Relaxed structures from a DFT study of the etch step (*O)SiCl3 + HCl(g) + H2O(g) → *OH + H2O(g) + SiCl4(g) (HCl breaking the last Si-O back bond, with H2O as the proton's relay; once the site has reacted with 1 HCl) on α-quartz SiO2(0001) with 9.7 geminal silanols per nm²

They can include metastable forms, forms that only their symmetry keeps from distorting, and reference structures, such as a clean host or a free molecule. Many lattices were held, and may come from another functional. Learned potentials proposed many of the starting structures, and made any amorphous part.

A slab (3 Cl, 27 H, 82 O and 35 Si atoms), relaxed in r2SCAN+rVV10 with the first 56 atoms held:
147
Lattice="12.8783 0 0 -6.4392 11.153 0 0 0 22.5" pbc="T T F"
O 4.898 0.035 6
H 0.004 0.703 6.009
O 0.299 1.628 6
H 8.283 2.296 6.009
O 8.578 3.221 6
H 3.683 3.89 6.009
O 3.978 4.815 6
H -0.916 5.483 6.009
O -0.621 6.408 6
H 7.363 7.076 6.009
O 7.658 8.001 6
H 2.764 8.669 6.009
O 3.058 9.595 6
H -1.836 10.263 6.009
H 6.634 0.006 6.192
H 2.035 1.599 6.192
H 10.314 3.192 6.192
H 5.714 4.786 6.192
H 1.115 6.379 6.192
H -3.484 7.972 6.192
H 4.794 9.565 6.192
O 7.541 0.274 6.441
O 2.942 1.867 6.441
O -1.658 3.46 6.441
O 6.621 5.053 6.441
O 2.022 6.647 6.441
O -2.578 8.24 6.441
O 5.701 9.833 6.441
Si 4.106 0.968 7.098
Si -0.493 2.562 7.098
Si 7.786 4.155 7.098
Si 3.187 5.748 7.098
Si -1.413 7.341 7.098
Si 6.866 8.935 7.098
Si 2.267 10.528 7.098
O 9.677 0.513 7.697
O 5.077 2.107 7.697
O 0.478 3.7 7.697
O 8.757 5.293 7.697
O 4.157 6.887 7.697
O -0.442 8.48 7.697
O -5.042 10.073 7.697
O -0.869 1.538 8.291
O 7.41 3.131 8.291
O 2.81 4.724 8.291
O -1.789 6.317 8.291
O 6.49 7.911 8.291
O 1.891 9.504 8.291
O -2.709 11.097 8.291
Si 10.744 0.739 8.89
Si 6.144 2.333 8.89
Si 1.545 3.926 8.89
Si -3.054 5.519 8.89
Si 5.225 7.113 8.89
Si 0.625 8.706 8.89
Si -3.974 10.299 8.89
O 6.569 0.905 9.51
O 2.052 2.53 9.528
O 10.311 4.105 9.489
O 5.714 5.695 9.469
O 1.092 7.286 9.484
O -3.478 8.89 9.49
O 4.801 10.465 9.452
O 10.062 1.568 10.091
O 5.475 3.171 10.097
O 0.861 4.77 10.094
O 9.145 6.377 10.094
O 4.496 7.929 10.07
O -0.074 9.531 10.096
O -4.65 11.147 10.081
Si 4.445 9.432 10.643
Si 1.755 1.471 10.718
Si 10.022 3.063 10.691
Si 5.439 4.67 10.684
Si 0.837 6.263 10.705
Si -3.75 7.872 10.718
Si -0.153 11.018 10.716
O 2.961 9.706 11.214
O 0.278 1.692 11.331
O 8.551 3.275 11.319
O 3.982 4.868 11.349
O 4.838 0.039 11.425
O -0.585 6.48 11.438
O 7.695 8.162 11.407
O -1.731 3.281 11.834
O 6.581 4.929 11.799
O 2.001 6.516 11.802
O -2.597 8.089 11.832
O 5.508 9.608 11.831
O 7.402 0.105 11.861
O 2.851 1.656 11.906
Si 7.882 4.231 12.439
Si 2.322 10.591 12.404
Si -0.43 2.584 12.477
Si 3.295 5.821 12.458
Si -1.329 7.401 12.545
Si 6.881 9.061 12.48
Si 4.157 0.974 12.556
O 9.797 0.567 12.897
O 8.99 5.29 12.932
O -5.086 10.33 12.903
O 5.233 2.074 13.045
O 0.651 3.662 13.003
O 4.376 6.89 12.976
O -0.294 8.507 13.119
H -5.564 10.96 13.461
O -0.84 1.651 13.735
O 7.433 3.389 13.739
O 2.009 9.658 13.686
O 2.823 4.97 13.752
O -1.806 6.55 13.831
O 6.509 8.193 13.791
O 3.763 0.142 13.906
Si 10.724 0.816 14.211
Si 6.218 2.477 14.273
Si 1.565 4.104 14.259
Si -2.973 5.505 14.263
Si 5.301 7.237 14.27
Si 0.788 8.801 14.289
O -2.064 4.248 14.755
O 6.081 5.98 14.924
O 4.902 10.656 14.881
O 7.033 1.261 14.965
O 2.327 2.897 15.048
O 1.474 7.505 14.965
H 10.39 3.421 15.077
H 5.673 5.119 15.149
H 1.028 6.642 15.126
H 4.484 9.799 15.089
H 6.679 0.391 15.233
H 8.908 1.63 15.237
O 9.876 1.769 15.236
H -0.347 4.783 15.165
H 4.378 3.212 15.334
O 5.332 3.393 15.303
O 0.612 4.985 15.251
H 8.01 6.107 15.301
H 3.393 7.793 15.296
O 4.337 8.038 15.323
O 0.122 9.787 15.421
Si -3.163 10.839 15.351
O 8.964 6.008 15.47
H 1.796 2.28 15.568
Cl -2.979 8.846 15.578
Cl 1.335 0.102 15.834
H -0.556 9.41 15.993
Cl 4.372 0.618 16.794

A slab (3 Cl, 27 H, 82 O and 35 Si atoms), relaxed in r2SCAN+rVV10 with the first 56 atoms held:
147
Lattice="12.8783 0 0 -6.4392 11.153 0 0 0 22.5" pbc="T T F"
O 4.898 0.035 6
H 0.004 0.703 6.009
O 0.299 1.628 6
H 8.283 2.296 6.009
O 8.578 3.221 6
H 3.683 3.89 6.009
O 3.978 4.815 6
H -0.916 5.483 6.009
O -0.621 6.408 6
H 7.363 7.076 6.009
O 7.658 8.001 6
H 2.764 8.669 6.009
O 3.058 9.595 6
H -1.836 10.263 6.009
H 6.634 0.006 6.192
H 2.035 1.599 6.192
H 10.314 3.192 6.192
H 5.714 4.786 6.192
H 1.115 6.379 6.192
H -3.484 7.972 6.192
H 4.794 9.565 6.192
O 7.541 0.274 6.441
O 2.942 1.867 6.441
O -1.658 3.46 6.441
O 6.621 5.053 6.441
O 2.022 6.647 6.441
O -2.578 8.24 6.441
O 5.701 9.833 6.441
Si 4.106 0.968 7.098
Si -0.493 2.562 7.098
Si 7.786 4.155 7.098
Si 3.187 5.748 7.098
Si -1.413 7.341 7.098
Si 6.866 8.935 7.098
Si 2.267 10.528 7.098
O 9.677 0.513 7.697
O 5.077 2.107 7.697
O 0.478 3.7 7.697
O 8.757 5.293 7.697
O 4.157 6.887 7.697
O -0.442 8.48 7.697
O -5.042 10.073 7.697
O -0.869 1.538 8.291
O 7.41 3.131 8.291
O 2.81 4.724 8.291
O -1.789 6.317 8.291
O 6.49 7.911 8.291
O 1.891 9.504 8.291
O -2.709 11.097 8.291
Si 10.744 0.739 8.89
Si 6.144 2.333 8.89
Si 1.545 3.926 8.89
Si -3.054 5.519 8.89
Si 5.225 7.113 8.89
Si 0.625 8.706 8.89
Si -3.974 10.299 8.89
O 4.806 10.464 9.44
O 6.574 0.904 9.502
O 2.04 2.533 9.538
O 10.31 4.099 9.48
O 5.705 5.689 9.463
O 1.095 7.288 9.482
O -3.51 8.879 9.497
O 10.065 1.564 10.096
O 5.471 3.167 10.099
O 0.846 4.777 10.085
O 9.158 6.35 10.104
O 4.535 7.941 10.089
O -0.074 9.533 10.097
O -4.637 11.15 10.085
Si 1.752 1.472 10.731
Si 10.034 3.063 10.693
Si 5.434 4.669 10.684
Si 0.816 6.268 10.701
Si -3.79 7.841 10.706
Si 4.497 9.45 10.657
Si -0.134 11.022 10.714
O 8.566 3.278 11.331
O 3.976 4.878 11.349
O 3.024 9.708 11.262
O 4.865 0.059 11.439
O 0.284 1.668 11.364
O -0.617 6.522 11.412
O 7.626 8.021 11.368
O 7.437 0.11 11.839
O -1.709 3.284 11.823
O 6.579 4.922 11.794
O 1.974 6.511 11.805
O -2.659 8.119 11.846
O 5.605 9.682 11.803
O 2.872 1.669 11.897
Si 7.886 4.239 12.44
Si 6.92 9.014 12.45
Si 2.345 10.602 12.422
Si -0.426 2.576 12.499
Si 3.282 5.832 12.454
Si -1.357 7.435 12.53
Si 4.178 1.006 12.557
H -3.974 9.879 12.797
O -4.893 10.172 12.833
O 9.798 0.584 12.934
O 8.985 5.312 12.925
O 0.665 3.66 12.999
O 4.36 6.915 12.957
O 5.236 2.104 13.071
O -0.329 8.552 13.095
O 1.987 9.673 13.693
O -0.873 1.706 13.782
O 7.437 3.413 13.751
O 2.821 4.991 13.757
O -1.824 6.592 13.822
O 6.481 8.226 13.786
O 3.765 0.125 13.878
Si 10.702 0.865 14.259
Si 6.22 2.514 14.298
Si 1.562 4.121 14.262
Si -2.988 5.544 14.262
Si 5.273 7.266 14.26
Si 0.749 8.829 14.278
O -2.078 4.298 14.77
O 6.061 6.015 14.915
O 7.019 1.295 15
O 1.417 7.525 14.951
O 4.821 10.722 15.002
O 2.328 2.929 15.067
H 10.374 3.463 15.078
H 5.657 5.154 15.149
H 0.977 6.658 15.109
H 4.43 9.838 15.125
H 6.665 0.418 15.247
O 9.843 1.856 15.242
H -0.365 4.793 15.151
O 0.593 5.006 15.234
H 8.881 1.693 15.272
O 5.334 3.44 15.316
H 7.983 6.151 15.281
H 3.356 7.816 15.274
O 4.299 8.061 15.305
Si -3.223 10.898 15.338
H 4.381 3.251 15.359
O 0.077 9.819 15.404
H 1.787 2.286 15.547
O 8.938 6.065 15.452
Cl -3.01 8.903 15.608
Cl 1.269 0.133 15.719
H -0.634 9.452 15.942
Cl 4.298 0.705 16.769

A slab (3 Cl, 27 H, 82 O and 35 Si atoms), relaxed in r2SCAN+rVV10 with the first 56 atoms held:
147
Lattice="12.8783 0 0 -6.4392 11.153 0 0 0 22.5" pbc="T T F"
O 4.898 0.035 6
H 0.004 0.703 6.009
O 0.299 1.628 6
H 8.283 2.296 6.009
O 8.578 3.221 6
H 3.683 3.89 6.009
O 3.978 4.815 6
H -0.916 5.483 6.009
O -0.621 6.408 6
H 7.363 7.076 6.009
O 7.658 8.001 6
H 2.764 8.669 6.009
O 3.058 9.595 6
H -1.836 10.263 6.009
H 6.634 0.006 6.192
H 2.035 1.599 6.192
H 10.314 3.192 6.192
H 5.714 4.786 6.192
H 1.115 6.379 6.192
H -3.484 7.972 6.192
H 4.794 9.565 6.192
O 7.541 0.274 6.441
O 2.942 1.867 6.441
O -1.658 3.46 6.441
O 6.621 5.053 6.441
O 2.022 6.647 6.441
O -2.578 8.24 6.441
O 5.701 9.833 6.441
Si 4.106 0.968 7.098
Si -0.493 2.562 7.098
Si 7.786 4.155 7.098
Si 3.187 5.748 7.098
Si -1.413 7.341 7.098
Si 6.866 8.935 7.098
Si 2.267 10.528 7.098
O 9.677 0.513 7.697
O 5.077 2.107 7.697
O 0.478 3.7 7.697
O 8.757 5.293 7.697
O 4.157 6.887 7.697
O -0.442 8.48 7.697
O -5.042 10.073 7.697
O -0.869 1.538 8.291
O 7.41 3.131 8.291
O 2.81 4.724 8.291
O -1.789 6.317 8.291
O 6.49 7.911 8.291
O 1.891 9.504 8.291
O -2.709 11.097 8.291
Si 10.744 0.739 8.89
Si 6.144 2.333 8.89
Si 1.545 3.926 8.89
Si -3.054 5.519 8.89
Si 5.225 7.113 8.89
Si 0.625 8.706 8.89
Si -3.974 10.299 8.89
O 4.808 10.467 9.448
O 6.579 0.904 9.497
O 2.054 2.523 9.51
O 10.313 4.101 9.482
O 5.707 5.69 9.465
O 1.088 7.284 9.48
O -3.515 8.883 9.502
O 10.066 1.568 10.093
O 5.472 3.168 10.098
O 0.863 4.767 10.097
O 9.14 6.351 10.094
O 4.515 7.937 10.077
O -0.075 9.534 10.095
O -4.616 11.141 10.122
Si 1.758 1.495 10.717
Si 10.037 3.065 10.695
Si 5.442 4.669 10.687
Si 0.831 6.264 10.706
Si -3.784 7.838 10.714
Si 4.478 9.441 10.654
Si -0.133 11.024 10.71
O 3.002 9.706 11.245
O 0.29 1.682 11.346
O 8.571 3.277 11.337
O 4.862 0.073 11.422
O 3.987 4.872 11.357
O -0.595 6.495 11.429
O 7.634 8.053 11.375
O 7.43 0.111 11.842
O -1.703 3.287 11.82
O 6.59 4.925 11.792
O 1.999 6.519 11.795
O -2.631 8.088 11.823
O 5.575 9.639 11.811
O 2.866 1.659 11.895
H -4.394 10.46 12.177
Si 7.895 4.243 12.445
Si 2.339 10.6 12.417
Si -0.422 2.578 12.497
Si 3.296 5.834 12.459
Si -1.345 7.42 12.533
Si 6.904 9.008 12.476
Si 4.198 1.025 12.551
O 9.8 0.579 12.917
O 8.995 5.316 12.926
O -4.931 10.164 12.919
O 5.255 2.138 13.03
O 0.675 3.651 13.003
O 4.377 6.911 12.965
O -0.315 8.539 13.09
O 1.991 9.671 13.691
O -0.868 1.692 13.766
O 7.445 3.424 13.759
O 2.822 4.996 13.758
O -1.811 6.58 13.829
O 6.487 8.225 13.817
O 3.788 0.176 13.878
Si 10.707 0.851 14.243
Si 6.223 2.516 14.284
Si 1.57 4.117 14.267
Si -2.975 5.533 14.265
Si 5.276 7.26 14.28
Si 0.755 8.822 14.277
O -2.066 4.279 14.757
O 6.063 6.006 14.93
O 1.431 7.519 14.947
O 7.016 1.28 14.961
O 4.831 10.701 14.968
O 2.346 2.929 15.067
H 10.383 3.448 15.072
H 0.987 6.655 15.111
H 4.421 9.832 15.125
H 6.651 0.413 15.228
O 9.849 1.835 15.233
H -0.358 4.784 15.154
O 0.599 4.998 15.238
H 5.656 5.146 15.162
H 8.886 1.677 15.256
O 5.33 3.422 15.312
H 8.001 6.137 15.296
H 3.35 7.801 15.284
O 4.294 8.047 15.321
Si -3.231 10.875 15.299
H 4.379 3.224 15.361
O 0.081 9.808 15.402
H 1.815 2.269 15.536
O 8.954 6.035 15.465
Cl -3.022 8.883 15.544
Cl 1.271 0.137 15.714
H -0.64 9.448 15.932
Cl 4.293 0.648 16.763

A slab (3 Cl, 27 H, 82 O and 35 Si atoms), relaxed in r2SCAN+rVV10 with the first 56 atoms held:
147
Lattice="12.8783 0 0 -6.4392 11.153 0 0 0 30" pbc="T T F"
O 4.898 0.035 6
H 0.004 0.703 6.009
O 0.299 1.628 6
H 8.283 2.296 6.009
O 8.578 3.221 6
H 3.683 3.89 6.009
O 3.978 4.815 6
H -0.916 5.483 6.009
O -0.621 6.408 6
H 7.363 7.076 6.009
O 7.658 8.001 6
H 2.764 8.669 6.009
O 3.058 9.595 6
H -1.836 10.263 6.009
H 6.634 0.006 6.192
H 2.035 1.599 6.192
H 10.314 3.192 6.192
H 5.714 4.786 6.192
H 1.115 6.379 6.192
H -3.484 7.972 6.192
H 4.794 9.565 6.192
O 7.541 0.274 6.441
O 2.942 1.867 6.441
O -1.658 3.46 6.441
O 6.621 5.053 6.441
O 2.022 6.647 6.441
O -2.578 8.24 6.441
O 5.701 9.833 6.441
Si 4.106 0.968 7.098
Si -0.493 2.562 7.098
Si 7.786 4.155 7.098
Si 3.187 5.748 7.098
Si -1.413 7.341 7.098
Si 6.866 8.935 7.098
Si 2.267 10.528 7.098
O 9.677 0.513 7.697
O 5.077 2.107 7.697
O 0.478 3.7 7.697
O 8.757 5.293 7.697
O 4.157 6.887 7.697
O -0.442 8.48 7.697
O -5.042 10.073 7.697
O -0.869 1.538 8.291
O 7.41 3.131 8.291
O 2.81 4.724 8.291
O -1.789 6.317 8.291
O 6.49 7.911 8.291
O 1.891 9.504 8.291
O -2.709 11.097 8.291
Si 10.744 0.739 8.89
Si 6.144 2.333 8.89
Si 1.545 3.926 8.89
Si -3.054 5.519 8.89
Si 5.225 7.113 8.89
Si 0.625 8.706 8.89
Si -3.974 10.299 8.89
O 6.568 0.904 9.51
O 2.053 2.53 9.528
O 10.313 4.105 9.488
O 5.715 5.695 9.469
O 1.093 7.287 9.484
O -3.478 8.89 9.489
O 4.801 10.465 9.453
O 10.062 1.568 10.091
O 5.475 3.172 10.096
O 0.861 4.771 10.093
O 9.146 6.377 10.093
O 4.496 7.929 10.07
O -0.075 9.531 10.096
O -4.65 11.147 10.081
Si 4.445 9.432 10.643
Si 1.754 1.471 10.718
Si 10.023 3.063 10.691
Si 5.439 4.67 10.684
Si 0.836 6.263 10.706
Si -3.751 7.873 10.717
Si -0.155 11.017 10.716
O 2.961 9.706 11.214
O 0.278 1.693 11.33
O 8.551 3.276 11.316
O 3.982 4.869 11.349
O 4.837 0.038 11.426
O -0.586 6.48 11.438
O 7.695 8.163 11.406
O -1.731 3.282 11.834
O 6.58 4.93 11.799
O 2 6.514 11.803
O -2.598 8.089 11.832
O 5.507 9.607 11.832
O 7.401 0.104 11.861
O 2.85 1.655 11.908
Si 7.882 4.23 12.438
Si 2.321 10.591 12.404
Si -0.431 2.584 12.477
Si 3.295 5.819 12.459
Si -1.33 7.401 12.545
Si 6.881 9.061 12.48
Si 4.155 0.973 12.557
O 9.795 0.566 12.899
O 8.99 5.288 12.932
O -5.087 10.331 12.903
O 5.233 2.073 13.045
O 0.651 3.661 13.003
O 4.375 6.888 12.978
O -0.295 8.505 13.12
H -5.562 10.958 13.465
O -0.841 1.651 13.736
O 7.432 3.388 13.737
O 2.007 9.658 13.686
O 2.824 4.968 13.753
O -1.808 6.549 13.83
O 6.51 8.192 13.791
O 3.764 0.14 13.908
Si 10.723 0.816 14.212
Si 6.218 2.476 14.272
Si 1.565 4.103 14.26
Si -2.975 5.505 14.264
Si 5.301 7.238 14.27
Si 0.787 8.8 14.29
O -2.065 4.249 14.76
O 6.08 5.982 14.929
O 4.902 10.657 14.881
O 7.033 1.26 14.964
O 2.326 2.895 15.048
O 1.474 7.505 14.967
H 10.389 3.422 15.081
H 1.03 6.641 15.127
H 4.486 9.799 15.091
H 6.679 0.39 15.233
H 8.908 1.629 15.24
O 9.876 1.768 15.238
H -0.346 4.781 15.166
H 5.673 5.12 15.151
H 4.379 3.21 15.335
O 5.333 3.392 15.303
O 0.613 4.983 15.253
H 8.008 6.11 15.299
H 3.394 7.797 15.297
O 4.338 8.041 15.322
O 0.122 9.786 15.422
Si -3.162 10.841 15.355
O 8.961 6.01 15.469
H 1.794 2.28 15.57
Cl -2.979 8.848 15.587
Cl 1.334 0.102 15.836
H -0.554 9.409 15.996
Cl 4.372 0.621 16.797

A slab (4 Cl, 30 H, 83 O and 35 Si atoms), relaxed in r2SCAN+rVV10 with the first 56 atoms held:
152
Lattice="12.8783 0 0 -6.4392 11.153 0 0 0 30" pbc="T T F"
O 4.898 0.035 6
H 0.004 0.703 6.009
O 0.299 1.628 6
H 8.283 2.296 6.009
O 8.578 3.221 6
H 3.683 3.89 6.009
O 3.978 4.815 6
H -0.916 5.483 6.009
O -0.621 6.408 6
H 7.363 7.076 6.009
O 7.658 8.001 6
H 2.764 8.669 6.009
O 3.058 9.595 6
H -1.836 10.263 6.009
H 6.634 0.006 6.192
H 2.035 1.599 6.192
H 10.314 3.192 6.192
H 5.714 4.786 6.192
H 1.115 6.379 6.192
H -3.484 7.972 6.192
H 4.794 9.565 6.192
O 7.541 0.274 6.441
O 2.942 1.867 6.441
O -1.658 3.46 6.441
O 6.621 5.053 6.441
O 2.022 6.647 6.441
O -2.578 8.24 6.441
O 5.701 9.833 6.441
Si 4.106 0.968 7.098
Si -0.493 2.562 7.098
Si 7.786 4.155 7.098
Si 3.187 5.748 7.098
Si -1.413 7.341 7.098
Si 6.866 8.935 7.098
Si 2.267 10.528 7.098
O 9.677 0.513 7.697
O 5.077 2.107 7.697
O 0.478 3.7 7.697
O 8.757 5.293 7.697
O 4.157 6.887 7.697
O -0.442 8.48 7.697
O -5.042 10.073 7.697
O -0.869 1.538 8.291
O 7.41 3.131 8.291
O 2.81 4.724 8.291
O -1.789 6.317 8.291
O 6.49 7.911 8.291
O 1.891 9.504 8.291
O -2.709 11.097 8.291
Si 10.744 0.739 8.89
Si 6.144 2.333 8.89
Si 1.545 3.926 8.89
Si -3.054 5.519 8.89
Si 5.225 7.113 8.89
Si 0.625 8.706 8.89
Si -3.974 10.299 8.89
O 6.575 0.907 9.51
O 2.052 2.53 9.526
O 10.312 4.106 9.491
O 5.71 5.693 9.468
O 1.081 7.283 9.482
O -3.483 8.89 9.493
O 4.81 10.467 9.452
O 10.064 1.566 10.092
O 5.468 3.169 10.093
O 0.856 4.769 10.093
O 9.146 6.377 10.093
O 4.5 7.932 10.07
O -0.07 9.534 10.097
O -4.648 11.148 10.083
Si 4.455 9.435 10.644
Si 1.758 1.472 10.718
Si 10.024 3.061 10.692
Si 5.431 4.666 10.68
Si 0.828 6.261 10.706
Si -3.748 7.871 10.722
Si -0.144 11.02 10.718
O 2.972 9.714 11.211
O 0.283 1.691 11.337
O 8.548 3.267 11.311
O 3.971 4.861 11.341
O 4.847 0.046 11.426
O 7.701 8.153 11.424
O -0.588 6.477 11.453
O -1.732 3.277 11.838
O 6.574 4.923 11.793
O 1.998 6.522 11.793
O -2.592 8.093 11.832
O 5.52 9.605 11.833
O 7.413 0.106 11.861
O 2.858 1.661 11.903
Si 7.881 4.229 12.426
Si 3.29 5.824 12.445
Si 2.331 10.59 12.407
Si 4.172 0.993 12.55
Si -0.427 2.584 12.481
Si 6.888 9.059 12.49
Si -1.331 7.404 12.557
O 9.805 0.561 12.912
O 8.994 5.291 12.903
O 4.383 6.894 12.939
O -5.072 10.319 12.922
O 5.252 2.1 13.018
O 0.65 3.668 13.003
O -0.296 8.505 13.138
H -5.54 10.954 13.481
O -0.835 1.658 13.745
O 7.444 3.406 13.741
O 2.819 4.988 13.749
O 2.015 9.64 13.674
O -1.828 6.558 13.841
O 6.508 8.194 13.81
O 3.791 0.182 13.914
Si 10.735 0.814 14.224
Si 6.229 2.484 14.26
Si 1.564 4.116 14.259
Si -3.005 5.521 14.256
Si 5.284 7.228 14.251
Si 0.795 8.8 14.301
O -2.115 4.272 14.793
O 7.044 1.262 14.939
O 6.066 5.954 14.875
O 4.93 10.651 14.877
O 2.335 2.914 15.045
O 1.461 7.506 14.994
H 10.348 3.433 15.098
H 5.653 5.097 15.115
H 1.018 6.641 15.149
H 4.484 9.823 15.14
H 6.693 0.395 15.224
O 9.882 1.761 15.25
H -0.353 4.79 15.174
H 7.912 6.032 15.169
H 8.916 1.614 15.25
H 4.387 3.202 15.341
O 5.339 3.391 15.295
O 0.606 4.99 15.252
O 4.333 8.028 15.301
O 8.862 6.058 15.403
H 3.396 7.771 15.358
O 0.15 9.81 15.424
Si -3.108 10.869 15.366
H 1.81 2.305 15.581
Cl -2.904 8.875 15.552
Cl 1.386 0.122 15.849
H 7.15 8.568 16.067
H -0.383 9.425 16.125
Cl 4.42 0.639 16.812
H 7.601 7.42 16.967
O 7.071 8.226 16.965
H 5.537 8.472 17.81
Cl 4.472 8.777 18.508

A slab (4 Cl, 30 H, 83 O and 35 Si atoms), relaxed in r2SCAN+rVV10 with the first 56 atoms held:
152
Lattice="12.8783 0 0 -6.4392 11.153 0 0 0 30" pbc="T T F"
O 4.898 0.035 6
H 0.004 0.703 6.009
O 0.299 1.628 6
H 8.283 2.296 6.009
O 8.578 3.221 6
H 3.683 3.89 6.009
O 3.978 4.815 6
H -0.916 5.483 6.009
O -0.621 6.408 6
H 7.363 7.076 6.009
O 7.658 8.001 6
H 2.764 8.669 6.009
O 3.058 9.595 6
H -1.836 10.263 6.009
H 6.634 0.006 6.192
H 2.035 1.599 6.192
H 10.314 3.192 6.192
H 5.714 4.786 6.192
H 1.115 6.379 6.192
H -3.484 7.972 6.192
H 4.794 9.565 6.192
O 7.541 0.274 6.441
O 2.942 1.867 6.441
O -1.658 3.46 6.441
O 6.621 5.053 6.441
O 2.022 6.647 6.441
O -2.578 8.24 6.441
O 5.701 9.833 6.441
Si 4.106 0.968 7.098
Si -0.493 2.562 7.098
Si 7.786 4.155 7.098
Si 3.187 5.748 7.098
Si -1.413 7.341 7.098
Si 6.866 8.935 7.098
Si 2.267 10.528 7.098
O 9.677 0.513 7.697
O 5.077 2.107 7.697
O 0.478 3.7 7.697
O 8.757 5.293 7.697
O 4.157 6.887 7.697
O -0.442 8.48 7.697
O -5.042 10.073 7.697
O -0.869 1.538 8.291
O 7.41 3.131 8.291
O 2.81 4.724 8.291
O -1.789 6.317 8.291
O 6.49 7.911 8.291
O 1.891 9.504 8.291
O -2.709 11.097 8.291
Si 10.744 0.739 8.89
Si 6.144 2.333 8.89
Si 1.545 3.926 8.89
Si -3.054 5.519 8.89
Si 5.225 7.113 8.89
Si 0.625 8.706 8.89
Si -3.974 10.299 8.89
O 4.813 10.457 9.418
O 6.555 0.904 9.519
O 10.318 4.106 9.484
O 5.707 5.7 9.479
O 1.108 7.292 9.483
O -3.469 8.889 9.478
O 2.079 2.554 9.581
O 4.456 7.921 10.048
O 1.789 -0.001 10.078
O 10.066 1.564 10.093
O 5.478 3.173 10.098
O 0.847 4.782 10.081
O 9.137 6.381 10.095
O -0.072 9.529 10.098
Si 4.376 9.431 10.582
Si 10.016 3.064 10.683
Si 5.425 4.668 10.687
Si 0.844 6.269 10.704
Si -3.756 7.883 10.708
Si -0.176 11.014 10.725
Si 1.783 1.463 10.757
O 2.892 9.761 11.102
O 0.288 1.715 11.326
O 8.539 3.292 11.285
O 3.97 4.848 11.359
O -0.576 6.517 11.432
O 7.679 8.228 11.373
O -1.622 11.149 11.431
O -1.757 3.282 11.843
O 6.569 4.941 11.797
O 2.006 6.507 11.807
O -2.614 8.089 11.834
O 5.389 9.582 11.814
O 7.369 0.116 11.882
O 2.842 1.544 11.994
Si 7.853 4.205 12.428
Si 6.795 9.103 12.404
Si 2.311 10.599 12.358
Si -0.437 2.597 12.465
Si 3.283 5.79 12.479
Si -1.323 7.43 12.54
Si 4.117 0.787 12.668
O 9.793 0.564 12.862
O -5.266 10.414 12.882
O 0.595 3.712 12.999
O 8.945 5.262 12.969
O 4.382 6.851 12.989
O 5.17 1.876 13.237
O -0.309 8.53 13.155
H -5.794 11.043 13.398
O 2.072 9.587 13.591
O -0.842 1.649 13.717
O 7.39 3.315 13.674
O 6.503 8.218 13.744
O 2.799 4.941 13.766
O -1.804 6.556 13.813
O -2.692 10.924 13.887
Si 10.708 0.827 14.184
Si 6.223 2.417 14.338
Si 1.534 4.074 14.27
Si -3.006 5.575 14.26
Si 5.32 7.224 14.261
Si 0.84 8.804 14.273
H -4.805 8.986 14.421
O -3.866 8.903 14.682
O 4.887 10.662 14.848
O -2.224 4.329 14.924
O 6.161 5.99 14.886
O 1.501 7.492 14.943
O 2.245 2.816 14.991
O 7.137 1.297 15.072
H 10.258 3.441 15.103
H 5.767 5.115 15.117
H 1.046 6.638 15.122
H -3.787 7.993 15.115
H 4.462 9.82 15.085
H 8.886 1.627 15.221
O 9.857 1.794 15.187
H 6.826 0.397 15.306
O 5.421 3.472 15.307
H -0.339 4.797 15.252
O 0.62 4.985 15.28
H 7.973 6.214 15.308
O 8.938 6.403 15.329
H 3.422 7.765 15.302
O 4.368 8.005 15.334
O 0.297 9.85 15.402
Si -3.138 10.454 15.39
H 1.76 2.141 15.484
H 4.516 3.205 15.531
Cl -5.03 11.069 16.01
H -0.342 9.538 16.062
Cl 4.345 0.847 16.454
Cl -2.259 9.019 16.765
Cl 7.021 7.903 17.626
H -4.596 8.103 17.754
